Relaxed structures: R-3m NaErS2(10-14) on F-43m InP(110)

3 cells of NaErS2(10-14) on 4 of InP(110), with [20-2-1] along [1-10]; the film is strained by +4.7% and +0.3% in the plane and −0.9% along its normal. The learned potential PET-MAD placed the film on the substrate, for up to three pairs of terminations. DFT then relaxed up to 6 Å on each side of the interface, with the rest of the substrate held and the rest of the film rigid, and the same atoms of each slab alone.

The interface (21 Er, 44 In, 21 Na, 44 P and 42 S atoms), relaxed in r2SCAN+rVV10:
172
Lattice="8.3241 0 0 0 11.772 0 0 0 53.76" pbc="T T F"
P 2.079 4.235 6.619
P 6.241 4.235 6.619
P 2.079 10.121 6.619
P 6.241 10.121 6.619
In 4.16 5.468 7.28
In 8.322 5.468 7.28
In 4.16 11.354 7.28
In 8.322 11.354 7.28
In 2.084 2.93 8.84
In 6.246 2.93 8.84
In 2.084 8.816 8.84
In 6.246 8.816 8.84
P 0.002 1.466 8.94
P 4.164 1.466 8.94
P 0.002 7.352 8.94
P 4.164 7.352 8.94
P 2.082 4.383 10.973
P 6.244 4.383 10.973
In 0.002 5.865 11.033
In 4.164 5.865 11.033
P 2.082 10.269 10.973
P 6.244 10.269 10.973
In 0.002 11.752 11.033
In 4.164 11.752 11.033
P 0 1.472 13.08
P 4.162 1.472 13.08
In 2.081 2.943 13.08
In 6.243 2.943 13.08
P 0 7.358 13.08
P 4.162 7.358 13.08
In 2.081 8.829 13.08
In 6.243 8.829 13.08
In 0 0 15.161
In 4.162 0 15.161
P 2.081 4.415 15.161
P 6.243 4.415 15.161
In 0 5.886 15.161
In 4.162 5.886 15.161
P 2.081 10.3 15.161
P 6.243 10.3 15.161
P 0 1.472 17.242
P 4.162 1.472 17.242
In 2.081 2.943 17.242
In 6.243 2.943 17.242
P 0 7.358 17.242
P 4.162 7.358 17.242
In 2.081 8.829 17.242
In 6.243 8.829 17.242
In 0 0 19.323
In 4.162 0 19.323
P 2.081 4.415 19.323
P 6.243 4.415 19.323
In 0 5.886 19.323
In 4.162 5.886 19.323
P 2.081 10.3 19.323
P 6.243 10.3 19.323
P 0 1.472 21.404
P 4.162 1.472 21.404
In 2.081 2.943 21.404
In 6.243 2.943 21.404
P 0 7.358 21.404
P 4.162 7.358 21.404
In 2.081 8.829 21.404
In 6.243 8.829 21.404
P 2.075 4.489 23.434
P 6.236 4.503 23.423
In 8.312 11.695 23.434
In 4.154 5.967 23.55
In 8.319 5.964 23.539
P 2.081 10.237 23.523
P 6.232 10.228 23.517
In 4.164 11.712 23.455
P 4.18 1.503 25.449
P 8.287 1.512 25.409
In 2.078 2.883 25.383
In 6.228 2.987 25.435
P 8.301 7.388 25.715
In 2.09 8.839 25.692
In 6.207 8.89 25.719
P 4.159 7.337 25.76
In 8.254 11.671 27.323
In 8.28 5.488 27.439
In 4.186 0.068 27.525
P 2.042 4.125 27.546
In 4.169 5.464 27.564
P 6.249 4.089 27.679
P 2.074 10.422 27.691
P 6.206 10.33 27.809
S 3.959 1.34 29.914
Er 2.104 3.358 30.22
S 3.995 5.457 30.248
S 0.225 1.355 30.282
Na 6.248 3.247 30.321
S 0.227 5.457 30.36
Na 6.21 7.472 30.358
Er 2.134 11.092 30.387
S 0.202 9.199 30.53
S 4.001 9.239 30.537
Na 6.214 11.104 30.477
Er 2.17 7.395 30.592
S 2 3.381 32.94
Er 0.11 1.411 33.071
Na 4.238 1.395 33.073
Er 0.069 5.333 33.096
Na 4.282 5.356 33.103
S 1.989 11.252 33.091
S 6.511 3.365 33.153
S 1.989 7.268 33.168
S 6.519 7.294 33.206
Er 0.086 9.277 33.154
Na 4.252 9.276 33.209
S 6.518 11.251 33.202
S 0.033 1.391 35.825
S 0.033 5.315 35.825
S 0.033 9.239 35.825
Na 2.26 3.391 35.887
Er 6.424 3.389 35.888
Na 2.26 7.315 35.887
Er 6.424 7.313 35.888
Na 2.26 11.239 35.887
Er 6.424 11.237 35.888
S 4.487 1.469 35.951
S 4.487 5.393 35.951
S 4.487 9.317 35.951
S 6.341 3.353 38.588
S 6.341 7.277 38.588
S 6.341 11.201 38.588
Na 0.244 1.429 38.65
Er 4.409 1.427 38.651
S 2.471 3.431 38.714
Na 0.244 5.353 38.65
Er 4.409 5.351 38.651
S 2.471 7.355 38.714
Na 0.244 9.277 38.65
Er 4.409 9.275 38.651
S 2.471 11.279 38.714
S 4.326 1.391 41.351
Er 2.393 3.389 41.413
Na 6.553 3.391 41.413
S 4.326 5.315 41.351
Er 2.393 7.313 41.413
Na 6.553 7.315 41.413
S 4.326 9.239 41.351
Er 2.393 11.237 41.413
Na 6.553 11.239 41.413
S 0.456 1.469 41.477
S 0.456 5.393 41.477
S 0.456 9.317 41.477
Er 0.389 1.439 44.236
Na 4.506 1.436 44.235
S 2.298 3.403 44.159
S 6.755 3.402 44.209
Er 0.389 5.363 44.236
Na 4.506 5.36 44.235
S 2.298 7.327 44.159
S 6.755 7.326 44.209
Er 0.389 9.287 44.236
Na 4.506 9.284 44.235
S 6.755 11.25 44.209
S 2.298 11.251 44.159
Er 6.554 3.4 46.842
Er 6.554 7.324 46.842
Er 6.554 11.248 46.842
S 0.183 1.438 46.956
Na 2.547 3.401 47.009
S 0.183 5.362 46.956
Na 2.547 7.325 47.009
S 0.183 9.286 46.956
Na 2.547 11.249 47.009
S 4.749 1.437 47.1
S 4.749 5.361 47.1
S 4.749 9.285 47.1

The strained slab of R-3m NaErS2(10-14) alone (21 Er, 21 Na and 42 S atoms), relaxed in r2SCAN+rVV10:
84
Lattice="8.3241 0 0 0 11.772 0 0 0 30.24" pbc="T T F"
S 3.935 1.422 6.733
S 3.935 5.346 6.733
S 3.935 9.27 6.733
Na 6.157 3.385 6.806
Na 6.155 7.309 6.806
Na 6.154 11.234 6.806
S 0.238 1.422 6.877
S 0.237 5.346 6.877
S 0.238 9.27 6.877
Er 2.155 3.384 7.01
Er 2.155 7.308 7.01
Er 2.155 11.232 7.01
Er 0.03 1.421 9.575
Na 4.24 1.427 9.567
S 1.958 3.384 9.596
Er 0.03 5.345 9.575
Na 4.24 5.35 9.567
S 1.957 7.308 9.596
Er 0.03 9.269 9.575
Na 4.24 9.274 9.567
S 1.958 11.232 9.596
S 6.474 3.385 9.65
S 6.474 7.309 9.65
S 6.474 11.233 9.65
S 8.303 1.397 12.298
S 8.303 5.322 12.298
S 8.303 9.245 12.298
S 4.433 1.475 12.424
Na 2.206 3.397 12.36
Er 6.37 3.396 12.36
S 4.433 5.399 12.424
Na 2.206 7.321 12.36
Er 6.37 7.32 12.36
S 4.433 9.323 12.424
Na 2.206 11.245 12.36
Er 6.37 11.244 12.36
Na 0.191 1.435 15.123
Er 4.355 1.434 15.123
S 6.287 3.36 15.061
Na 0.191 5.359 15.123
Er 4.355 5.358 15.123
S 6.287 7.284 15.061
Na 0.191 9.283 15.123
Er 4.355 9.282 15.123
S 6.287 11.207 15.061
S 2.418 3.437 15.187
S 2.418 7.361 15.187
S 2.418 11.285 15.187
S 4.272 1.397 17.824
S 4.272 5.322 17.824
S 4.272 9.245 17.824
S 0.402 1.475 17.949
Er 2.34 3.396 17.886
Na 6.499 3.397 17.886
S 0.402 5.399 17.949
Er 2.34 7.32 17.886
Na 6.499 7.321 17.886
S 0.402 9.323 17.949
Er 2.34 11.244 17.886
Na 6.499 11.245 17.886
S 2.244 3.409 20.632
S 2.244 7.333 20.632
S 2.244 11.257 20.632
Er 0.335 1.446 20.709
Na 4.452 1.442 20.708
S 6.702 3.408 20.681
Er 0.335 5.37 20.709
Na 4.452 5.366 20.708
S 6.702 7.332 20.681
Er 0.335 9.294 20.709
Na 4.452 9.29 20.708
S 6.702 11.256 20.681
Er 6.5 3.406 23.315
Er 6.5 7.33 23.315
Er 6.5 11.254 23.315
S 0.129 1.444 23.429
S 0.129 5.369 23.429
S 0.129 9.293 23.429
Na 2.494 3.408 23.482
Na 2.494 7.332 23.482
Na 2.494 11.256 23.482
S 4.695 1.443 23.573
S 4.695 5.367 23.573
S 4.695 9.291 23.573
